Relaxed point defects in Ca2Pt6Ge (C2/m)

Each is one defect in a periodic cell, named by the atoms that it adds and removes. Nearby atoms may have rearranged, and its site needn't be the most stable one. Unless it was free, the lattice is the bulk crystal's, which may come from another functional.

One Ca vacancy (Ca11Ge6Pt36), relaxed in r2SCAN:
53
Lattice="-9.6067 0 0.0045 4.8033 -8.3411 -0.0022 6.5942 0 12.1435" pbc="T T T"
Ge -0.022 -5.603 0.004
Ge -4.825 -2.738 0.006
Ge -9.549 0 0.009
Ca 3.21 -5.564 0.895
Ca -1.593 -2.777 0.897
Pt 0.815 -7.014 1.886
Pt -3.907 -6.933 1.876
Pt -1.579 -5.599 1.896
Pt -3.958 -4.209 1.89
Pt 0.845 -4.132 1.887
Pt -6.383 -2.742 1.899
Pt 0.896 -1.408 1.874
Pt -3.988 -1.327 1.888
Pt -1.571 0 1.887
Pt -2.353 -6.993 4.187
Pt 2.432 -6.917 4.161
Pt 0.069 -5.562 4.178
Pt 2.447 -4.204 4.165
Pt -2.356 -4.137 4.168
Pt -4.734 -2.779 4.18
Pt -2.372 -1.425 4.163
Pt 2.451 -1.348 4.184
Pt 0.078 0 4.163
Ca 4.888 -5.566 5.208
Ca 0.085 -2.775 5.211
Ca -4.72 0 5.236
Ge -1.517 -5.551 6.077
Ge 3.286 -2.79 6.074
Ge -1.52 0 6.051
Ca 1.702 -5.558 6.909
Ca -3.101 -2.783 6.911
Ca 1.706 0 6.918
Pt 4.148 -6.913 7.936
Pt -0.655 -1.428 7.939
Pt -0.656 -6.986 7.969
Pt 6.523 -5.563 7.979
Pt 4.151 -4.208 7.97
Pt -0.652 -4.133 7.972
Pt 1.72 -2.778 7.982
Pt 4.147 -1.355 7.967
Pt -3.091 0 7.971
Pt 5.742 -6.994 10.226
Pt 0.939 -1.347 10.229
Pt -1.437 0 10.21
Pt 0.931 -6.92 10.275
Pt 8.176 -5.55 10.263
Pt 0.949 -4.217 10.279
Pt 5.752 -4.124 10.277
Pt 3.373 -2.791 10.266
Pt 5.734 -1.421 10.272
Ca 3.417 -5.612 11.349
Ca 3.329 0 11.345
Ca -1.386 -2.729 11.351

One Pt vacancy (Ca12Ge6Pt35), relaxed in r2SCAN:
53
Lattice="-9.6067 0 0.0045 4.8033 -8.3411 -0.0022 6.5942 0 12.1435" pbc="T T T"
Ge 0.001 -5.573 0.005
Ge -4.805 -2.793 0.002
Ca -1.6 -2.799 0.819
Ca 3.314 -5.618 0.94
Ca -1.688 -8.286 0.96
Pt 0.866 -6.983 1.89
Pt -1.58 -5.518 1.909
Pt -3.883 -4.173 1.879
Pt 0.914 -4.171 1.872
Pt -6.375 -2.778 1.894
Pt 0.81 -1.451 1.905
Pt -4.01 -1.315 1.896
Pt -1.562 -0.057 1.902
Pt 4.897 -8.33 4.137
Pt -2.378 -6.979 4.131
Pt 2.466 -6.919 4.163
Pt 0.083 -5.557 4.184
Pt 2.456 -4.212 4.185
Pt -2.363 -4.149 4.181
Pt -4.728 -2.79 4.189
Pt -2.366 -1.432 4.183
Pt 2.443 -1.344 4.162
Ca 0.073 -8.329 5.209
Ca 4.895 -5.567 5.239
Ca 0.085 -2.768 5.227
Ge 3.292 -8.339 6.061
Ge -1.494 -5.556 6.076
Ge 3.282 -2.781 6.07
Ca 6.506 -8.334 6.906
Ca 1.707 -5.553 6.921
Ca -3.1 -2.776 6.925
Pt 4.144 -1.34 7.94
Pt 1.719 -8.331 7.976
Pt -0.644 -6.983 7.97
Pt 4.147 -6.914 7.965
Pt 6.524 -5.567 7.966
Pt 4.149 -4.204 7.961
Pt -0.657 -4.121 7.969
Pt 1.709 -2.766 7.974
Pt -0.66 -1.407 7.969
Pt 5.756 -4.141 10.244
Pt 3.366 -2.778 10.24
Pt 5.732 -1.447 10.215
Pt 3.373 -8.327 10.301
Pt 5.738 -6.991 10.268
Pt 0.95 -6.917 10.311
Pt 8.184 -5.574 10.256
Pt 0.942 -4.222 10.261
Pt 0.93 -1.352 10.271
Ca 3.407 -5.531 11.286
Ca -1.404 -2.8 11.312
Ca 3.364 -0.002 11.316
Ge 6.523 -0.146 12.13

One Ge vacancy (Ca12Ge5Pt36), relaxed in r2SCAN:
53
Lattice="-9.6067 0 0.0045 4.8033 -8.3411 -0.0022 6.5942 0 12.1435" pbc="T T T"
Ge -0.005 -5.563 0.001
Ge -4.808 -2.777 0.003
Ca 3.251 -5.585 0.816
Ca -1.553 -2.755 0.818
Ca -6.388 0.001 0.837
Pt 0.874 -6.987 1.883
Pt -1.568 -5.555 1.893
Pt -3.931 -4.217 1.868
Pt 0.872 -4.122 1.866
Pt -6.371 -2.785 1.895
Pt -3.929 -1.353 1.885
Pt -3.917 -6.928 1.96
Pt 0.886 -1.411 1.957
Pt -1.54 0.001 1.992
Pt -2.344 -6.979 4.202
Pt 2.455 -6.906 4.192
Pt 0.087 -5.556 4.171
Pt 2.45 -4.214 4.187
Pt -2.353 -4.126 4.189
Pt -4.716 -2.783 4.173
Pt -2.349 -1.433 4.194
Pt 2.459 -1.361 4.199
Pt 0.094 0.001 4.227
Ca -4.695 0.001 5.234
Ca 4.895 -5.556 5.255
Ca 0.091 -2.784 5.258
Ge -1.494 -5.536 6.067
Ge 3.309 -2.803 6.065
Ge -1.491 0.001 6.104
Ca 1.716 -5.567 6.95
Ca 1.679 0.001 6.928
Ca -3.087 -2.772 6.952
Pt -0.674 -6.989 7.919
Pt 4.129 -1.351 7.917
Pt 4.157 -6.939 8.038
Pt 6.525 -5.554 7.965
Pt 4.149 -4.22 7.972
Pt -0.655 -4.119 7.974
Pt 1.722 -2.786 7.967
Pt -0.646 -1.401 8.04
Pt -3.045 0.001 7.996
Pt 0.865 -6.914 10.111
Pt 5.669 -1.426 10.108
Pt 5.819 -7.028 10.235
Pt 1.015 -1.311 10.238
Pt 8.179 -5.49 10.266
Pt 0.945 -4.203 10.27
Pt 5.748 -4.136 10.268
Pt 3.375 -2.85 10.269
Ca 3.368 -5.735 11.197
Ca -1.435 -2.605 11.199
Ca 3.442 0.001 11.345
Pt -2.978 0.001 12.032
